CoAl4As4Se (R3m)

This crystal was derived from ZnAl4As4Se (R3m; itself a constructed crystal) by replacing Zn by Co.

We optimised the atoms and lattice with plane-wave HSE06 in our DFT code, keeping the symmetry. We then ran PBEsol+SOC (VASP) on the result. For comparison we relaxed it with r2SCAN (our DFT code).

Computing times, on virtual CPUs of a shared AMD EPYC server
Method | k-points | One run
HSE06 (our DFT code) | 5×5×5 | 3.3 min on 8 CPUs
r2SCAN (our DFT code) | 10×10×10 | 1.8 min on 8 CPUs
PBEsol+SOC (VASP) | 10×10×10 | not given
TASK (VASP) | 10×10×10 | not given
One run is the wall time to compute the 10-atom cell from scratch, at fixed geometry with those k-points, plus any analysis of its bands, orbitals and charges, which differs between methods. Semilocal runs correct the energies, forces and stresses of HSE06 (our DFT code) for a coarse k-mesh, and a single run's time leaves them out.

Bulk CoAl4As4Se was computed with parallel spins. At its relaxed geometry under PBEsol, the lower of two antiparallel starts ends within 15 meV per magnetic atom, so the true order is left open. That test may not hold for HSE06, which finds much larger moments.

Property | HSE06 | r2SCAN | PBEsol+SOC
Band gap (eV) | 1.51 | 0.60 | 0.00
Formation energy (eV/atom) | −0.645 | −0.552 | n/a
Spin moment per atom (μB) | 0.30 | 0.30 | 0.28
Volume per atom (Å³) | 22.91 | 22.68 | n/a

PBEsol in our DFT code disagrees on the formation energy, giving −0.316 eV/atom. The machine-learned potential PET-OMat-S disagrees on the formation energy, giving −0.370 eV/atom.

At 0 K, the machine-learned potential PET-OMat-S finds no imaginary vibration in a supercell of 40 atoms.

The crystal is trigonal (R3m). Its primitive cell in POSCAR format:
CoAl4As4Se
1.0
2.0114 3.4838 0
-2.0114 3.4838 0
0 -2.3225 16.3468
Al Co As Se
4 1 4 1
Direct
0.8014 0.8014 0.4042
0.6018 0.6018 0.8055
0.4013 0.4013 0.204
0.2016 0.2016 0.6049
0.001 0.001 0.003
0.9516 0.9516 0.8547
0.7509 0.7509 0.2526
0.5513 0.5513 0.6538
0.1511 0.1511 0.4533
0.3519 0.3519 0.0558